Relaxed structures from a DFT study of the aqueous equilibrium [MoO2(OH)2(H2O)] + C4H6O5 ⇌ [MoO2(C4H4O5)(H2O)2] + H2O; ligand, in any protonation state: L-malate

They can include metastable forms and fragments. Learned potentials proposed many of the starting structures.

A dissolved species (4 C, 8 H, 1 Mo and 9 O atoms, singlet), relaxed in B3LYP-D4 in a continuum of water:
22
pbc="F F F"
Mo -2.078 1.166 -0.729
O -0.804 -0.194 0.688
C 0.382 0.405 1.219
C 1.518 -0.597 1.351
C 2.017 -1.17 0.05
O 1.648 -0.828 -1.064
O 2.946 -2.1 0.234
C 0.713 1.611 0.337
O -0.224 1.966 -0.5
O 1.772 2.209 0.451
H 0.164 0.815 2.218
H 2.373 -0.121 1.856
H 1.205 -1.428 2.003
O -2.585 2.078 -2.069
O -3.15 -0.394 -0.874
O -2.767 1.925 0.628
O -0.728 -0.076 -2.192
H -1.305 -0.649 1.386
H 0.122 -0.37 -1.788
H -1.166 -0.885 -2.501
H -3.308 -0.923 -0.074
H 3.256 -2.44 -0.628

A dissolved species (4 C, 8 H, 1 Mo and 9 O atoms, singlet), relaxed in B3LYP-D4 in a continuum of water:
22
pbc="F F F"
Mo -0.994 1.052 1.478
O -1.378 -0.098 0.02
C -0.765 -1.36 -0.158
C -0.488 -1.637 -1.627
C 0.537 -0.741 -2.272
O 1.251 0.063 -1.692
O 0.619 -0.935 -3.584
C 0.476 -1.431 0.751
O 0.552 -0.441 1.58
O 1.265 -2.372 0.694
H -1.453 -2.144 0.208
H -0.128 -2.673 -1.74
H -1.423 -1.575 -2.205
O -1.814 2.449 0.935
O 0.304 2.027 2.897
O -1.915 0.454 2.779
O 0.799 1.905 0.26
H 1.308 -0.357 -3.965
H 0.445 1.57 3.745
H 1.182 2.262 2.545
H 1.031 1.25 -0.443
H 0.588 2.731 -0.203

A dissolved species (4 C, 6 H, 1 Mo and 8 O atoms, singlet), relaxed in B3LYP-D4 in a continuum of water:
19
pbc="F F F"
Mo 1.143 -1.491 0.985
O -1.05 -0.856 0.677
C -1.314 -0.358 -0.639
C -1.025 1.138 -0.746
C 0.372 1.525 -0.344
O 1.194 0.765 0.165
O 0.653 2.789 -0.575
C -0.417 -1.185 -1.563
O 0.615 -1.724 -0.969
O -0.646 -1.294 -2.756
H -2.363 -0.545 -0.906
H -1.214 1.492 -1.772
H -1.721 1.693 -0.094
O 0.771 -3.047 1.543
O 2.818 -1.491 0.698
O 0.929 -0.526 2.604
H 1.158 0.42 2.601
H -1.462 -0.305 1.366
H 1.56 3 -0.274

A dissolved species (4 C, 6 H, 1 Mo and 8 O atoms, singlet), relaxed in B3LYP-D4 in a continuum of water:
19
pbc="F F F"
Mo 0.014 -1.451 1.269
O 1.351 -0.172 0.819
C 1.003 1.154 0.498
C 0.764 1.318 -1.005
C -0.258 0.36 -1.552
O -0.724 -0.591 -0.926
O -0.617 0.617 -2.792
C -0.263 1.464 1.315
O -0.688 2.593 1.502
O -0.835 0.372 1.753
H 1.809 1.834 0.81
H 1.707 1.137 -1.547
H 0.456 2.348 -1.24
O 0.673 -2.781 0.118
O -1.788 -1.979 1.315
O 0.562 -2.036 2.742
H -1.261 -0.049 -3.108
H 0.577 -2.683 -0.847
H -2.482 -1.455 0.877

A dissolved species with 12 outer waters (4 C, 32 H, 1 Mo and 21 O atoms, singlet), relaxed in B3LYP-D4 in a continuum of water:
58
pbc="F F F"
Mo -1.218 2.429 0.642
O 0.066 0.776 1.461
C 1.287 1.127 2.09
C 2.402 0.139 1.762
C 2.68 0.01 0.284
O 2.622 0.965 -0.489
O 2.997 -1.21 -0.088
C 1.59 2.57 1.688
O 0.629 3.171 1.03
O 2.63 3.128 2.002
H 1.154 1.14 3.186
H 3.335 0.477 2.243
H 2.159 -0.845 2.183
O -1.705 3.729 -0.345
O -2.347 0.98 0.12
O -1.913 2.77 2.163
O -0.012 1.648 -1.223
H -0.295 -0.127 1.763
H 0.942 1.575 -1.019
H -0.298 0.706 -1.379
H -2.013 0.281 -0.511
H 3.192 -1.305 -1.087
O 1.063 -3.144 -2.946
H 0.706 -3.171 -2.041
H 1.911 -2.652 -2.858
O -1.123 -0.759 -1.451
H -0.579 -1.447 -0.992
H -1.126 -0.989 -2.41
O -3.396 -0.627 2.085
H -4.236 -1.043 1.839
H -3.16 -0.018 1.346
O -0.357 -0.798 4.815
H -1.1 -0.15 4.713
H -0.603 -1.355 5.568
O 3.37 -1.631 -2.62
H 3.289 -0.726 -3.04
H 4.243 -1.976 -2.864
O -2.454 0.876 4.247
H -2.918 0.302 3.599
H -2.159 1.625 3.693
O 0.404 1.239 -4.157
H 0.11 1.599 -3.301
H 0.02 0.333 -4.186
O -0.812 -1.526 2.236
H -0.595 -1.462 3.2
H -1.789 -1.405 2.186
O 3.015 0.902 -3.309
H 2.905 1.054 -2.347
H 2.106 1.021 -3.68
O 0.353 -2.6 -0.041
H 1.269 -2.278 0.018
H -0.045 -2.361 0.828
O -4.936 1.769 -0.652
H -4.034 1.481 -0.396
H -5.36 0.966 -0.989
O -0.632 -1.354 -4.073
H -0.002 -2.066 -3.779
H -1.23 -1.764 -4.717

A dissolved species with 12 outer waters (4 C, 32 H, 1 Mo and 21 O atoms, singlet), relaxed in B3LYP-D4 in a continuum of water:
58
pbc="F F F"
Mo -1.692 1.048 0.702
O -0.233 -0.139 1.989
C 0.78 0.592 2.661
C 2.12 -0.135 2.679
C 2.819 -0.225 1.343
O 2.34 0.194 0.291
O 4.006 -0.779 1.403
C 0.853 1.972 2.006
O -0.098 2.228 1.148
O 1.726 2.779 2.294
H 0.474 0.766 3.707
H 2.803 0.364 3.384
H 1.977 -1.156 3.068
O -2.302 2.063 -0.544
O -2.467 -0.598 0.337
O -2.576 1.513 2.11
O -0.132 0.304 -0.725
H -0.627 -0.883 2.565
H 0.77 0.174 -0.35
H -0.346 -0.467 -1.313
H -2.057 -1.508 0.419
H 4.454 -0.792 0.478
O -0.684 -1.595 -2.513
H -1.358 -2.253 -2.284
H -1.096 -0.992 -3.186
O -3.541 -0.535 3.805
H -3.275 0.222 3.241
H -4.379 -0.844 3.428
O -1.327 -2.06 3.293
H -1.483 -2.605 2.495
H -2.196 -1.634 3.5
O 1.935 -2.295 -2.936
H 0.974 -2.094 -2.832
H 2.003 -2.762 -3.782
O -1.623 2.889 4.391
H -0.71 2.594 4.528
H -1.923 2.392 3.603
O -1.698 0.336 -4.094
H -1.88 0.245 -5.042
H -2.569 0.537 -3.662
O 5.2 -0.757 -0.887
H 4.59 -0.488 -1.631
H 5.55 -1.625 -1.14
O 3.547 -0.047 -2.898
H 2.918 -0.807 -2.94
H 3.004 0.737 -2.649
O -0.498 2.591 -2.869
H -1.044 2.541 -2.063
H -0.816 1.829 -3.402
O 2.142 2.218 -2.046
H 2.09 1.942 -1.117
H 1.201 2.319 -2.33
O -3.888 0.992 -2.631
H -3.409 1.381 -1.869
H -4.339 0.215 -2.268
O -1.454 -3.029 0.635
H -0.568 -3.134 0.252
H -1.988 -3.74 0.246

A dissolved species with 12 outer waters (4 C, 32 H, 1 Mo and 21 O atoms, singlet), relaxed in B3LYP-D4 in a continuum of water:
58
pbc="F F F"
Mo -2.836 -0.405 0.655
O -2.576 -1.011 -1.134
C -1.672 -2.035 -1.493
C -1.089 -1.819 -2.884
C -0.092 -0.696 -3.011
O 0.085 0.159 -2.132
O 0.584 -0.712 -4.124
C -0.623 -2.174 -0.379
O -0.942 -1.575 0.708
O 0.406 -2.847 -0.542
H -2.216 -2.998 -1.507
H -0.606 -2.744 -3.231
H -1.91 -1.62 -3.592
O -3.991 0.816 0.372
O -2.152 0.333 2.481
O -3.692 -1.694 1.367
O -1.206 1.138 0.013
H 1.292 0.056 -4.193
H -2.246 1.351 2.62
H -1.214 0.06 2.749
H -0.801 0.796 -0.821
H -0.431 1.306 0.609
O 2.505 0.306 -0.58
H 2.585 -0.542 -0.072
H 1.713 0.191 -1.14
O -2.267 3.679 0.232
H -1.875 2.812 -0.023
H -1.575 4.333 0.051
O 2.377 -3.017 -2.572
H 1.623 -2.94 -1.952
H 2.128 -2.467 -3.33
O 2.339 1.109 -4.36
H 1.96 1.866 -3.857
H 3.11 0.814 -3.809
O -2.469 2.845 2.81
H -2.378 3.262 1.913
H -1.764 3.233 3.352
O 0.286 -0.508 2.911
H 0.747 0.264 2.505
H 0.131 -1.117 2.156
O 0.947 2.81 -2.646
H 1.496 3.103 -1.903
H 0.599 1.938 -2.37
O 2.605 -2.007 0.873
H 1.788 -2.398 0.481
H 2.359 -1.777 1.782
O 4.299 0.253 -2.663
H 3.743 0.285 -1.844
H 5.003 0.902 -2.52
O -0.306 -1.47 5.445
H 0.021 -1.102 4.594
H 0.063 -0.888 6.128
O 1.108 1.579 1.381
H 1.399 2.474 1.611
H 1.731 1.244 0.687
O -3.043 -1.01 4.933
H -2.111 -1.191 5.19
H -2.951 -0.554 4.077

A dissolved species with 12 outer waters (4 C, 32 H, 1 Mo and 21 O atoms, singlet), relaxed in B3LYP-D4 in a continuum of water:
58
pbc="F F F"
Mo -1.39 -0.47 0.776
O -1.768 -1.462 -0.795
C -1.312 -2.774 -1.053
C -0.84 -2.911 -2.497
C 0.365 -2.062 -2.825
O 1.214 -1.78 -1.972
O 0.445 -1.68 -4.07
C -0.246 -3.132 -0.001
O -0.081 -2.206 0.893
O 0.339 -4.211 -0.013
H -2.149 -3.477 -0.895
H -0.553 -3.961 -2.68
H -1.663 -2.679 -3.185
O -2.05 1.041 0.296
O -0.222 0.151 2.358
O -2.53 -1.095 1.901
O 0.515 0.185 -0.222
H 1.276 -1.078 -4.252
H -0.648 0.462 3.233
H 0.722 0.493 2.28
H 0.873 -0.498 -0.827
H 0.527 1.054 -0.717
O 2.451 -0.184 -4.571
H 2.231 0.751 -4.32
H 3.125 -0.467 -3.911
O -2.66 -3.913 2.325
H -2.613 -2.943 2.218
H -3.447 -4.058 2.871
O -1.28 3.318 1.912
H -1.338 2.99 2.822
H -1.613 2.577 1.37
O 1.847 2.383 -3.88
H 2.622 2.963 -3.917
H 1.487 2.487 -2.964
O 0.675 2.546 -1.415
H -0.258 2.849 -1.534
H 0.994 2.974 -0.58
O 1.392 3.373 1.086
H 0.472 3.385 1.441
H 1.774 2.539 1.429
O -1.361 0.911 4.531
H -2.307 1.01 4.248
H -1.08 1.789 4.835
O -3.867 0.843 3.473
H -4.062 1.613 2.916
H -3.567 0.152 2.847
O -2.013 3.04 -1.665
H -2.181 2.372 -0.967
H -2.346 3.874 -1.3
O 2.671 -1.598 1.232
H 1.729 -1.868 1.17
H 3.075 -2.23 1.845
O 2.284 0.895 2.202
H 2.683 0.978 3.082
H 2.575 0.01 1.853
O 3.894 -1.234 -2.448
H 2.975 -1.445 -2.171
H 4.211 -0.591 -1.796
